Relaxed structures: In3Ni on amorphous SiO2

The learned potential PET-MAD made the oxide and the electrode by melting and quenching. DFT then relaxed the atoms toward forces of 0.1 eV/Å.

A periodic stack of oxide and electrode (In41Ni14O68Si34), relaxed in r2SCAN:
157
Lattice="10.5 0 0 0 10.5 0 0 0 26.3158" pbc="T T T"
O 2.569 3.429 0.045
Si 6.128 1.303 0.129
Si 2.979 7.534 0.214
O 2.504 5.983 0.337
O 7.261 7.912 0.292
O 4.707 1.98 0.445
Si 5.793 8.66 0.443
O 9.746 9.049 0.433
O 9.029 3.417 0.66
Si 3.511 2.786 1.168
Si 8.645 8.133 1.157
O 7.196 1.607 1.297
O 2.572 8.497 1.46
O 9.44 6.801 1.704
Si 8.541 2.332 1.837
O 2.515 1.818 1.987
O 5.441 8.809 2.006
O 9.645 1.179 2.209
O 4.147 3.858 2.22
O 8.11 8.882 2.476
Si 2.309 9.076 2.977
O 0.733 9.584 2.975
Si 6.606 8.984 3.076
O 8.142 3.003 3.277
Si 9.732 6.43 3.252
Si 10.315 0.362 3.475
O 3.094 10.405 3.546
Si 2.476 1.433 3.562
O 0.423 5.354 3.722
Si 4.264 3.84 3.847
O 6.578 10.431 3.767
O 2.89 7.854 3.898
O 8.354 5.938 3.954
O 0.948 1.36 4.122
O 6.369 7.769 4.082
O 5.757 3.45 4.306
O 10.366 7.547 4.323
O 3.293 2.607 4.353
O 3.915 5.338 4.396
O 9.15 10.482 4.577
Si 7.272 3.03 4.665
Si 3.448 6.787 4.995
Si 7.572 0.086 5.051
Si 0.563 6.271 5.136
O 7.331 1.621 5.504
Si 8.327 5.653 5.57
O 7.859 4.118 5.717
Si 6.29 7.847 5.687
O 2.027 6.439 5.798
O 4.676 7.449 5.898
O 7.005 9.341 6.022
O 9.867 5.799 6.163
O 7.268 6.679 6.275
In 3.143 10.12 8.341
In 0.047 3.054 8.476
In 0.239 0.095 8.716
In 4.96 4.111 8.73
In 2.209 4.907 8.979
In 5.723 9.015 9.058
In 0.77 7.867 9.634
In 5.315 1.379 9.931
In 8.065 3.298 9.908
In 8.216 10.369 9.932
In 2.23 1.884 10.253
In 9.946 5.422 10.39
In 6.123 6.188 10.711
In 3.571 8.057 10.87
Ni 5.928 3.637 11.129
Ni 1.888 6.194 11.259
Ni 3.671 0.037 11.472
Ni 1.086 3.822 11.637
In 3.569 4.322 11.621
In 8.632 7.664 11.711
In 0.834 9.915 11.714
Ni 7.306 1.652 11.784
In 9.874 2.087 12.073
In 6.062 9.657 12.201
Ni 8.736 10.118 12.471
Ni 2.023 1.51 12.799
In 4.839 1.901 12.953
Ni 6.518 7.221 13.011
Ni 1.852 7.896 13.043
In 7.152 4.534 13.21
In 0.291 5.805 13.313
In 3.993 6.651 13.507
Ni 4.691 4.222 14.046
In 3.114 9.935 13.969
In 10.19 8.661 14.248
In 7.82 1.182 14.276
In 2.127 3.636 14.277
Ni 8.516 6.321 14.457
In 0.496 1.058 14.828
In 7.379 8.656 14.931
In 9.571 3.822 14.995
Ni 5.988 6.184 15.106
In 1.943 7.231 15.709
In 5.548 2.641 15.857
In 4.772 8.324 16.123
Ni 9.19 10.245 16.123
In 3.954 5.206 16.432
Ni 7.996 2.356 16.484
In 3.656 0.5 16.648
In 7.451 4.897 16.708
In 9.314 7.366 16.874
In 6.829 0.129 17.187
In 2.197 3.074 17.252
In 0.933 9.515 17.322
In 10.027 1.792 17.786
O 4.061 9.741 20.167
O 4.07 2.097 20.332
O 5.367 4.593 20.354
O 8.583 0.455 20.48
O 5.72 7.348 20.495
O 0.18 9.149 20.639
O 6.539 2.307 20.922
Si 5.245 8.869 20.916
Si 3.683 0.649 20.966
O 6.347 10.079 20.986
O 2.075 0.596 21.118
Si 5.133 3.126 21.051
Si 7.24 0.915 21.297
Si 5.643 5.903 21.314
Si 9.337 9.802 21.345
Si 1.113 9.974 21.742
O 8.275 8.756 22.001
O 6.951 5.458 22.25
O 4.366 5.964 22.333
O 4.439 0.644 22.436
O 4.686 8.597 22.42
O 10.278 0.099 22.46
O 4.589 3.423 22.575
O 7.795 1.149 22.817
O 1.907 9.062 22.802
Si 4.839 9.875 23.397
Si 4.305 4.784 23.456
Si 7.67 8.653 23.529
O 6.422 9.71 23.828
Si 7.02 5.654 23.911
O 7.01 7.263 23.944
O 2.889 4.841 24.246
Si 8.139 1.646 24.317
O 9.141 2.917 24.323
O 9.053 8.79 24.344
O 5.605 5.02 24.444
Si 2.16 9.312 24.385
O 3.67 9.938 24.535
O 8.256 5.166 24.884
O 0.9 10.143 24.993
O 6.715 1.926 25.058
O 2.172 7.929 25.182
O 8.928 0.619 25.293
Si 9.842 9.802 25.321
Si 9.354 4.057 25.467
O 0.399 4.648 25.452
Si 2.038 4.765 25.654
O 4.578 7.749 26.187
O 5.917 10.202 26.282

A periodic stack of oxide and electrode (In41Ni14O68Si34), relaxed in r2SCAN:
157
Lattice="10.5 0 0 0 10.5 0 0 0 27.2971" pbc="T T T"
O 0.387 6.632 0.076
O 2.604 0.757 0.197
O 1.63 4.327 0.726
O 4.256 9.328 0.969
Si 5.648 8.533 1.106
O 8.999 8.294 1.19
Si 9.982 7.021 1.374
Si 3.204 10.456 1.439
O 6.799 9.6 1.471
O 9.14 5.653 1.631
O 0.65 2.079 2.037
O 9.027 0.329 2.08
Si 8.259 9.405 2.131
O 1.95 9.639 2.068
Si 1.395 3.546 2.152
O 5.489 7.386 2.277
O 3.927 1.063 2.383
O 8.851 3.047 2.525
O 0.411 7.499 2.63
Si 9.71 1.655 2.717
Si 9.328 4.577 2.835
O 2.772 3.31 2.959
O 2.938 7.323 2.981
Si 1.695 8.374 3.043
O 0.436 4.467 3.087
Si 4.424 7.715 3.45
Si 3.515 2.024 3.61
O 8.02 8.828 3.64
O 4.54 9.352 3.761
O 8.598 5.302 4.046
O 9.953 1.207 4.275
O 4.756 2.634 4.478
O 1.581 9.045 4.517
O 2.584 1.142 4.6
O 7.486 2.642 4.743
O 4.685 7.384 5.046
O 6.218 4.899 5.128
Si 6.024 3.259 5.218
Si 7.795 8.714 5.25
Si 7.742 5.508 5.385
Si 4.801 9.024 5.364
Si 2.155 10.295 5.397
O 7.815 7.122 5.697
Si 9.833 0.566 5.765
O 6.344 9.334 5.756
O 8.948 9.691 5.873
O 3.545 9.739 6.145
O 0.854 0.238 6.291
Si 8.006 2.86 6.318
O 8.446 4.451 6.465
O 9.103 1.733 6.688
O 6.397 2.826 6.803
In 4.4 8.387 9.232
In 7.042 6.859 9.434
In 5.493 0.612 9.768
In 8.29 9.538 9.824
In 3.119 2.67 9.893
In 10.18 1.733 10.006
In 8.842 4.426 10.05
In 0.96 6.186 10.073
In 2.201 10.469 10.285
In 5.669 3.41 10.971
Ni 2.575 8.005 10.955
In 4.189 6.035 11.219
In 0.111 8.706 11.475
In 7.653 1.245 11.688
Ni 6.946 5.515 11.656
In 1.384 3.768 11.891
In 4.629 9.181 12.213
Ni 9.462 3.055 12.322
In 7.621 7.961 12.3
In 9.585 5.738 12.64
Ni 1.898 6.203 12.553
In 3.413 1.556 12.804
Ni 2.099 9.657 12.928
In 0.272 0.927 12.953
Ni 6.753 10.03 13.452
In 7.331 3.768 13.586
In 5.614 6.117 13.777
Ni 0.295 7.675 13.815
Ni 8.47 1.449 14.145
In 2.89 4.586 14.375
In 2.775 7.719 14.492
Ni 4.19 10.213 14.522
In 9.073 9.473 14.627
In 5.94 1.567 14.781
In 10.142 3.427 14.815
Ni 5.266 4.015 15.304
Ni 3.484 2.233 15.426
In 5.994 8.592 15.451
In 1.856 10.425 15.529
In 9.986 6.076 15.776
Ni 4.446 6.334 16.044
Ni 0.406 8.396 16.253
In 7.058 5.386 16.582
In 8.477 1.763 16.689
Ni 3.645 8.631 16.775
In 1.294 2.498 16.896
In 4.537 0.466 17.156
In 2.072 6.601 17.254
In 8.382 8.06 17.28
In 3.626 4.141 17.453
In 10.239 10.384 17.912
In 6.122 2.824 18.007
In 5.478 7.581 18.264
In 2.22 9.33 18.742
In 7.058 10.346 18.998
O 9.648 3.622 20.033
O 1.431 2.578 20.909
O 3.898 1.353 21.103
Si 10.333 2.574 21.137
O 5.016 6.118 21.061
O 9.799 1.042 21.249
O 7.51 4.726 21.189
Si 9.123 4.595 21.276
O 9.524 8.766 21.284
Si 2.869 2.562 21.612
O 3.556 4.004 21.62
O 9.692 6.102 21.572
Si 6.485 5.84 21.781
O 7.351 7.201 21.9
Si 8.959 7.46 22.091
Si 9.692 10.178 22.123
Si 4.247 5.288 22.296
O 9.803 3.554 22.367
Si 3.857 0.706 22.621
O 3.151 9.756 22.762
O 0.517 10.026 23.05
O 8.319 10.19 23.027
O 2.79 1.893 23.117
O 5.707 5.137 23.074
O 3.148 5.956 23.251
O 5.239 0.79 23.453
O 9.118 7.838 23.694
Si 1.872 9.517 23.766
O 1.796 7.957 24.189
Si 8.186 9.083 24.242
O 6.744 8.389 24.502
O 9.411 2.034 24.568
Si 2.835 6.782 24.616
Si 5.351 0.9 25.083
O 4.238 7.465 25.075
O 2.17 10.368 25.095
O 6.833 1.452 25.484
Si 5.495 8.367 25.54
O 8.615 10.018 25.521
Si 8.441 1.158 25.603
O 4.062 1.753 25.599
O 2.178 5.783 25.73
O 5.099 9.926 25.696
O 1.359 2.239 25.794
Si 10.304 2.675 25.825
Si 2.561 1.177 25.956
O 10.413 4.29 26.055
Si 1.038 5.25 26.789
O 9.268 1.856 26.873
O 5.962 7.816 26.99

A periodic stack of oxide and electrode (In41Ni14O68Si34), relaxed in r2SCAN:
157
Lattice="10.5 0 0 0 10.5 0 0 0 27.5855" pbc="T T T"
O 3.34 1.985 0.083
O 2.895 6.519 0.088
Si 2.385 5.04 0.447
Si 0.946 9.279 0.549
O 0.04 1.843 0.708
O 0.351 7.819 0.815
Si 10.211 6.349 0.864
O 0.872 5.225 1.02
O 3.245 4.158 1.525
O 5.746 8.018 1.492
Si 3.307 2.521 1.633
O 0.9 10.177 1.894
O 9.094 6.386 2.011
Si 0.591 1.259 2.138
O 4.591 1.879 2.366
O 1.98 2.035 2.435
O 6.403 10.384 2.659
Si 6.173 8.762 2.864
O 9.995 1.433 3.321
Si 5.63 1.147 3.368
O 7.561 8.064 3.422
Si 8.707 6.89 3.486
O 4.839 8.596 3.797
O 6.53 2.357 3.978
O 8.115 5.582 4.226
O 10.13 7.225 4.248
O 2.528 10.187 4.592
O 4.959 0.467 4.684
Si 4.061 9.61 4.82
Si 9.757 1.874 4.879
O 9.805 3.509 4.884
O 3.913 4.269 5.182
Si 8.808 4.698 5.387
O 1.578 5.446 5.392
Si 6.948 2.53 5.547
O 8.287 1.525 5.583
Si 0.414 6.597 5.558
O 0.46 1.157 5.69
Si 1.944 0.514 5.913
O 2.974 1.773 6.13
O 7.542 3.955 6.068
Si 2.997 5.245 6.207
O 3.962 8.865 6.238
Si 3.995 3.007 6.264
O 9.687 5.744 6.289
O 1.106 7.826 6.315
O 5.546 2.467 6.431
O 3.301 6.649 6.901
Si 2.566 8.309 7.029
O 1.953 9.983 7.156
O 3.267 4.023 7.396
In 7.456 9.464 8.511
In 0.418 3.705 8.595
In 6.824 4.493 9.213
In 9.393 6.276 9.287
In 5.905 7.142 9.383
In 10.355 1.093 9.628
In 1.95 7.591 9.597
In 5.814 1.293 9.716
In 4.048 9.58 9.83
In 3.69 4.413 10.05
Ni 1.368 5.29 10.32
Ni 8.133 0.352 10.583
In 9.88 8.905 10.598
In 8.225 2.875 11.174
Ni 5.537 3.27 11.315
In 1.259 2.951 11.529
Ni 8.22 7.13 11.468
In 6.553 9.052 11.622
In 9.892 5.182 11.936
In 6.353 5.553 12.138
In 1.821 9.584 12.129
Ni 6.478 1.043 12.308
In 3.877 1.364 12.265
In 2.202 6.244 12.526
In 9.149 0.708 13.037
Ni 1.407 1.416 13.489
In 9.493 8.101 13.536
In 4.128 4.122 13.569
Ni 9.688 3.27 13.717
Ni 6.853 7.531 13.67
In 7.009 2.924 13.915
Ni 1.547 3.982 13.941
Ni 8.376 5.653 13.899
In 4.445 7.437 14.309
Ni 1.864 8.001 14.329
In 6.311 9.976 14.385
Ni 0.388 9.963 14.578
Ni 4.89 1.576 14.809
Ni 6.121 5.266 14.917
In 0.205 5.872 15.032
In 3.076 10.195 14.977
In 10.343 1.768 15.719
In 2.662 2.502 15.728
In 7.664 7.149 16.014
In 8.505 4.194 16.117
In 2.835 5.687 16.112
In 8.707 9.882 16.252
In 5.564 3.336 16.615
In 0.795 8.419 16.743
In 5.815 0.416 17.108
In 5.322 6.07 17.521
In 3.627 8.647 17.539
In 0.708 3.983 17.645
In 9.541 6.517 18.28
In 6.953 8.41 18.828
O 7.446 1.09 20.767
O 9.829 2.309 20.989
O 9.963 10.13 21.219
Si 9.006 0.951 21.372
O 10.479 7.434 21.456
O 0.531 4.692 21.673
Si 10.233 3.341 22.17
Si 10.226 8.862 22.241
Si 6.821 0.956 22.32
O 5.864 10.136 22.261
Si 0.532 6.181 22.366
O 8.38 0.946 22.893
O 2.011 6.611 22.892
O 8.919 3.886 22.984
O 8.843 8.736 23.068
O 0.561 2.426 23.242
O 3.775 8.576 23.173
O 1.071 9.023 23.19
O 6.011 1.986 23.305
Si 5.133 9.381 23.522
O 10.027 6.129 23.643
Si 2.313 8.028 23.654
O 6.334 8.411 24.064
Si 9.287 4.826 24.268
Si 7.908 8.773 24.374
O 4.704 0.08 24.543
Si 5.31 1.59 24.74
Si 0.414 2.535 24.862
O 10.427 4.06 25.139
O 7.986 5.231 25.129
O 7.906 10.217 25.081
O 4.232 2.696 25.192
O 2.353 7.78 25.262
O 8.529 7.762 25.442
O 1.798 2.047 25.502
O 9.829 1.628 25.624
O 6.295 1.481 26.018
Si 8.14 6.425 26.231
Si 3.021 2.744 26.268
Si 7.239 0.249 26.454
O 2.538 4.244 26.622
O 4.623 8.009 26.567
Si 3.045 7.829 26.739
O 0.067 10.037 27.008
Si 9.847 0.985 27.102
O 9.411 6 27.104
O 6.822 6.74 27.091
O 6.576 9.482 27.162
O 8.303 0.816 27.513
Si 5.943 8.05 27.483
O 2.446 9.085 27.566

A periodic stack of oxide and electrode (In41Ni14O68Si34), relaxed in r2SCAN:
157
Lattice="10.5 0 0 0 10.5 0 0 0 26.4159" pbc="T T T"
O 6.389 5.277 0.243
Si 7.664 4.279 0.292
Si 4.856 5.707 0.57
O 0.451 3.107 0.746
O 9.036 5.009 0.746
O 3.015 2.352 0.787
O 8.965 9.832 1.161
O 1.037 5.62 1.334
O 7.439 3.078 1.366
Si 10.393 4.471 1.436
O 4.723 7.101 1.394
Si 3.707 8.361 1.415
O 4.249 4.567 1.535
Si 3.849 3.073 1.96
O 2.267 7.89 1.979
O 10.102 7.667 2.093
O 5.179 2.188 2.191
Si 1.028 6.924 2.306
O 4.311 9.53 2.347
Si 9.441 9.075 2.512
Si 6.667 2.581 2.705
O 10.102 4.272 3.027
O 2.864 3.194 3.233
O 8.102 8.989 3.414
O 0.094 9.787 3.4
O 7.512 1.405 3.484
O 6.45 3.745 3.832
O 1.037 6.356 3.836
O 7.352 6.474 3.81
Si 4.587 9.707 3.915
O 0.743 1.682 3.953
O 5.015 0.712 4.346
Si 0.193 5.054 4.336
Si 7.178 8.037 4.31
Si 1.896 2.724 4.425
O 5.684 8.613 4.38
Si 0.237 0.305 4.646
O 3.189 9.577 4.727
Si 7.941 1.236 5.075
O 1.192 4.025 5.092
O 9.289 0.444 5.308
O 9.466 5.508 5.291
Si 7.963 6.09 5.307
Si 6.679 3.609 5.44
O 2.774 1.862 5.464
O 8.052 2.755 5.641
Si 2.798 0.254 5.803
O 7.805 7.654 5.805
Si 5.319 1.104 5.918
O 1.206 10.405 5.911
O 6.83 0.501 6.035
O 5.462 2.728 6.091
O 6.943 5.07 6.061
O 4.141 0.354 6.784
In 1.982 4.659 8.843
In 2.34 8.207 8.917
In 4.593 5.836 8.987
In 10.348 2.689 9.289
In 7.456 6.575 9.376
In 10.259 6.553 9.41
In 7.686 1.552 9.473
In 5.193 8.644 9.802
In 0.85 0.027 9.998
In 5.006 2.721 10.468
In 7.936 9.17 10.722
Ni 5.986 0.353 10.871
Ni 6.046 5.081 10.927
In 8.392 4.132 11.106
Ni 3.381 4.678 11.071
Ni 0.598 4.755 11.148
In 2.001 2.57 11.399
In 3.415 10.409 11.366
Ni 4.398 6.884 11.602
In 1.877 6.967 11.627
In 8.858 1.305 12.388
In 10.338 9.028 12.411
In 6.836 7.041 12.534
Ni 5.168 9.145 12.737
Ni 10.2 3.338 12.96
In 5.777 1.372 13.14
In 4.96 4.443 13.119
In 9.748 5.907 13.141
Ni 7.543 9.838 13.261
In 1.236 1.063 13.735
In 1.852 4.609 13.802
Ni 3.448 2.453 14.007
In 3.822 7.234 14.108
Ni 8.653 7.905 14.225
In 7.712 3.867 14.381
Ni 9.81 10.221 14.748
In 3.821 10.465 14.759
Ni 6.149 5.947 14.863
In 0.679 7.85 15.018
In 6.287 8.615 15.232
Ni 3.85 4.668 15.441
In 7.623 0.867 15.536
In 9.973 2.497 15.531
In 5.349 2.727 15.953
In 8.293 6.142 16.232
Ni 2.46 6.497 16.177
In 2.355 2.796 16.446
In 0.416 5.007 16.631
In 1.176 0.097 16.762
In 9.022 9.021 16.963
In 3.412 8.707 17.119
In 4.926 6.082 17.165
In 5.428 0.272 17.64
In 0.894 7.584 18.256
In 6.555 8.112 18.318
O 5.07 4.322 19.456
O 2.736 2.559 20.382
O 7.622 3.535 20.434
O 10.45 3.561 20.518
Si 3.842 3.814 20.49
Si 6.2 4.314 20.717
O 2.55 4.855 20.689
O 9.147 1.351 20.966
Si 1.53 3.564 20.993
Si 9.012 2.97 21.124
O 0.049 9.443 21.075
O 6.546 5.805 21.27
O 8.72 7.284 21.36
O 5.017 3.627 21.669
Si 9.852 0.226 21.882
Si 9.701 8.383 22.023
Si 7.502 6.659 22.262
O 1.426 3.317 22.589
O 8.806 3.263 22.698
O 8.864 9.673 22.688
O 0.327 0.921 22.973
O 6.856 7.936 23.014
O 0.051 7.591 23.15
O 2.351 5.532 23.436
O 8.053 5.679 23.415
Si 1.378 4.312 23.847
Si 8.792 4.334 23.911
O 3.47 7.798 23.97
O 5.195 9.792 24.118
O 10.342 4.678 24.218
Si 6.52 8.803 24.338
Si 0.603 0.444 24.505
O 1.256 9.471 24.474
Si 2.855 6.465 24.64
Si 0.513 8.041 24.648
Si 4.336 8.7 24.985
O 2.059 3.811 25.21
O 7.991 3.75 25.192
O 7.564 9.599 25.236
O 9.723 0.426 25.335
O 1.577 1.372 25.342
O 1.479 6.972 25.359
O 5.693 7.82 25.358
O 9.734 8.262 25.602
O 3.9 5.804 25.671
Si 8.979 9.65 25.975
Si 1.747 2.658 26.281
O 3.542 9.022 26.349

A periodic stack of oxide and electrode (In41Ni14O68Si34), relaxed in r2SCAN:
157
Lattice="10.5 0 0 0 10.5 0 0 0 27.2827" pbc="T T T"
Si 0.278 0.714 0.115
O 5.23 4.753 0.346
Si 0.264 6.401 0.559
O 0.905 2.125 0.719
Si 10.452 3.455 0.892
O 6.97 9.979 1.021
O 4.181 8.424 1.079
O 0.45 10.061 1.236
O 0.458 4.94 1.251
O 10.357 7.511 1.672
Si 5.13 5.469 1.784
O 6.366 6.588 1.924
O 3.652 6.096 2.022
O 9.346 3.165 2.058
Si 0.563 8.835 2.304
Si 3.541 7.699 2.377
O 5.681 0.897 2.643
O 2.076 8.35 2.624
Si 6.981 10.393 2.554
O 8.453 0.524 2.869
O 5.713 4.659 3.11
O 8.371 5.314 3.301
Si 6.855 5.859 3.331
Si 9.115 3.901 3.486
O 6.741 9.204 3.625
O 4.406 7.866 3.713
O 10.335 9.391 3.663
Si 9.594 0.302 4.015
Si 4.947 1.079 4.054
O 0.28 1.45 4.174
O 0.062 4.06 4.234
O 3.726 2.129 4.262
O 8.222 2.986 4.489
Si 5.767 8.235 4.523
O 6.632 6.826 4.592
O 4.42 10.203 4.721
O 6.134 1.607 5.034
Si 0.49 2.779 5.135
O 8.752 0.504 5.421
Si 8.457 2.073 5.82
Si 3.26 2.161 5.843
O 1.911 3.033 5.832
O 5.497 8.617 6.089
O 9.912 2.616 6.376
Si 4.283 9.929 6.426
O 3.048 0.701 6.489
Si 5.88 1.825 6.618
O 4.553 2.805 6.714
O 7.375 2.321 7.024
O 5.511 0.376 7.237
In 6.88 8.873 8.248
In 3.457 8.7 8.656
In 10.185 5.138 8.816
In 10.385 2.01 8.912
In 5.545 6.266 8.961
In 9.469 9.849 9.041
In 2.492 5.849 9.111
In 4.135 3.212 9.4
Ni 1.611 3.56 9.886
In 0.976 8.275 10.3
In 5.132 0.576 10.362
Ni 5.497 8.454 10.371
In 2.053 1.035 10.534
In 6.748 4.154 10.557
In 7.918 1.511 10.789
In 9.13 6.377 11.182
Ni 3.287 9.452 11.22
In 7.855 8.906 11.415
In 10.164 3.534 11.553
Ni 1.212 5.886 11.602
Ni 6.57 6.555 11.602
In 3.925 6.707 11.569
In 2.849 3.801 12.064
In 10.27 0.302 12.471
Ni 8.01 4.545 12.785
Ni 5.311 4.865 12.885
In 5.35 9.36 12.889
Ni 7.653 0.201 13.24
In 6.332 2.465 13.212
In 1.913 8.031 13.154
Ni 8.909 2.342 13.428
In 2.736 0.792 13.479
In 10.494 5.496 13.91
Ni 2.716 5.552 13.908
Ni 4.644 7.108 14.023
Ni 4.087 3.056 14.109
In 7.208 6.519 14.125
In 9.056 8.741 14.404
Ni 0.978 9.752 14.735
Ni 3.604 9.255 14.877
In 0.072 1.62 15.295
In 4.833 1.013 15.443
In 1.996 3.573 15.352
In 8.413 3.89 15.434
In 4.784 5.027 15.57
In 7.793 0.73 15.82
In 5.852 8.528 15.892
In 2.59 7.15 15.963
In 10.119 6.769 16.519
In 2.467 10.094 17.038
In 10.125 9.767 17.115
In 7.086 5.886 17.314
In 6.093 2.988 17.357
In 7.633 8.672 18.183
In 5.292 0.212 18.348
O 8.386 4.596 20.373
O 0.277 5.928 20.716
O 0.324 3.195 20.768
Si 9.932 4.54 21.004
O 1.511 0.768 21.738
O 1.526 8.403 21.764
Si 7.794 4.928 21.913
Si 0.957 6.836 21.941
Si 0.607 2.136 22.002
O 7.68 6.541 22.055
O 8.634 8.977 22.077
O 9.616 1.4 22.186
O 6.462 4.211 22.476
O 9.267 4.482 22.543
O 2.099 5.787 22.458
Si 1.408 9.849 22.595
Si 9.097 10.425 22.742
O 10.223 7.033 22.947
Si 8.685 7.531 22.87
O 1.385 3.172 23.091
O 3.9 3.962 23.3
Si 2.355 4.495 23.444
O 10.487 9.908 23.421
O 7.7 0.25 23.461
Si 5.462 3.682 23.676
O 2.462 10.016 23.812
O 5.8 2.094 23.909
O 8.235 7.405 24.414
Si 7.082 1.293 24.506
O 8.284 2.342 24.846
O 2.137 5.241 24.909
O 5.781 4.434 25.058
O 1.575 7.998 25.094
Si 2.016 9.575 25.32
Si 2.299 6.658 25.719
O 6.805 0.458 25.864
O 0.96 0.104 26.038
O 3.861 7.039 25.969
Si 8.369 7.125 26.004
O 5.784 8.667 26.31
O 3.324 9.613 26.253
Si 8.605 2.566 26.413
O 7.268 6.014 26.445
Si 6.419 4.638 26.528
O 9.751 6.509 26.584
O 8.288 8.646 26.584
O 9.788 3.622 26.694
Si 4.282 8.41 26.754
Si 7.002 9.611 26.762
O 9.216 1.155 27.046
O 7.263 3.306 26.984
O 1.732 6.626 27.227

A periodic stack of oxide and electrode (In41Ni14O68Si34), relaxed in r2SCAN:
157
Lattice="10.5 0 0 0 10.5 0 0 0 25.2077" pbc="T T T"
Si 5.651 4.684 0.272
Si 2.905 5.811 0.425
O 8.046 2.449 0.46
O 2.044 4.472 0.806
Si 3.098 0.108 0.915
O 4.416 5.5 0.857
Si 9.908 6.972 0.916
O 4.445 9.668 0.867
O 7.028 9.847 0.94
O 10.189 5.381 1.021
O 8.29 7.142 0.969
O 2.467 7.117 1.24
O 10.486 2.703 1.271
O 1.823 9.688 1.267
O 6.843 4.842 1.366
Si 0.632 4.187 1.548
Si 8.995 2.198 1.747
Si 7.461 6.193 1.991
O 3.213 1.26 2.066
O 0.166 7.823 2.093
Si 1.73 8.287 2.056
O 8.852 0.637 2.272
Si 7.356 10.439 2.407
O 6.409 1.215 2.674
O 6.26 7.024 2.677
O 8.509 3.175 2.94
O 8.601 5.908 3.094
O 0.738 4.224 3.168
O 4.72 3.079 3.404
Si 3.525 1.911 3.534
O 2.497 8.603 3.471
O 7.014 9.35 3.586
O 2.514 6.109 3.898
Si 5.824 1.971 3.976
Si 6.369 7.896 4.035
O 2.149 2.315 4.288
O 4.558 1.014 4.5
Si 0.938 3.37 4.536
Si 3.195 7.52 4.479
Si 8.508 3.19 4.558
O 4.807 7.832 4.613
Si 8.736 6.148 4.677
O 7.097 2.395 4.923
O 10.02 2.634 4.941
O 10.296 6.557 5.001
O 7.519 7.214 5.019
Si 1.378 6.084 5.141
O 8.405 4.656 5.254
O 1.318 4.525 5.637
O 2.276 7.303 5.875
In 5.525 4.351 7.773
In 0.915 0.357 8.003
In 5.513 8.061 8.288
In 3.829 0.13 8.369
In 8.321 5.023 8.437
In 9.653 2.48 8.879
In 2.332 2.902 9.027
In 9.538 7.526 8.995
In 7.968 10.04 8.962
In 6.496 1.972 9.271
In 3.645 5.464 9.582
In 2.061 8.288 9.728
In 0.712 5.221 9.918
Ni 10.365 9.668 10.062
Ni 4.163 1.703 10.558
Ni 4.346 7.636 10.616
In 6.624 6.289 10.653
Ni 5.511 3.863 10.827
In 5.503 9.919 10.802
In 1.718 0.69 11.177
Ni 0.323 2.973 11.209
Ni 9.136 6.138 11.225
Ni 8.203 8.576 11.233
In 9.041 0.866 11.482
In 8.185 3.731 11.544
Ni 2.272 6.481 11.67
Ni 6.337 1.731 11.916
In 2.982 3.642 11.947
In 0.199 8.148 12.19
Ni 4.619 5.728 12.326
Ni 6.021 7.999 12.467
In 3.472 8.361 12.944
In 0.267 5.19 12.967
In 4.158 0.908 13.178
In 7.204 10.06 13.347
In 8.164 6.906 13.537
In 5.901 3.819 13.573
Ni 7.967 2.055 13.745
In 0.254 2.153 13.653
In 2.78 5.758 14.3
In 1.477 10.108 14.34
Ni 4.981 9.449 14.733
In 5.489 6.73 14.766
In 3.368 3.019 15.081
In 8.871 4.084 15.057
Ni 1.033 4.092 15.196
In 9.913 8.392 15.36
In 6.142 1.524 15.574
In 9.066 0.676 15.685
In 3.022 8.03 16.206
In 6.966 8.986 16.269
In 3.535 0.367 16.432
In 0.7 6.095 16.643
In 0.975 1.983 16.693
In 7.814 6.163 16.699
O 6.558 9.698 19.386
O 8.46 1.068 19.658
O 0.844 1.375 19.845
O 5.712 6.866 19.845
O 6.016 1.879 20.1
O 3.461 2.105 20.09
Si 6.995 0.592 20.225
Si 6.108 8.379 20.292
O 0.439 5.277 20.36
Si 9.815 1.445 20.467
O 4.901 4.331 20.519
Si 4.801 2.719 20.784
Si 2.111 1.686 20.867
O 9.645 2.973 21.059
Si 5.531 5.733 21.071
Si 0.364 3.991 21.429
O 5.064 9.086 21.374
O 7.268 8.207 21.467
O 9.895 0.3 21.585
Si 0.673 6.307 21.643
O 2.171 6.872 21.612
O 1.648 3.034 21.656
O 6.971 5.294 21.709
O 6.999 0.227 21.84
O 2.451 0.486 21.905
O 10.224 7.562 21.999
O 4.622 6.509 22.183
O 4.655 2.466 22.402
Si 6.401 9.289 22.367
O 0.39 5.05 22.692
Si 3.242 7.132 22.795
Si 9.853 0.102 23.164
O 7.029 2.469 23.239
Si 7.544 5.376 23.231
O 3.079 8.713 23.248
Si 2.344 10.178 23.312
Si 9.427 7.813 23.397
O 8.223 6.789 23.473
O 8.862 9.35 23.494
O 0.772 10.035 23.647
O 8.627 4.239 23.721
O 9.487 1.556 23.775
Si 5.524 2.252 23.753
O 6.076 8.922 23.899
Si 8.366 2.681 24.097
O 6.221 5.357 24.141
O 2.866 6.194 24.063
O 5.513 0.789 24.382
O 2.885 0.582 24.572
O 10.39 7.527 24.678
O 5.157 3.214 25.01
Si 5.763 9.912 25.157
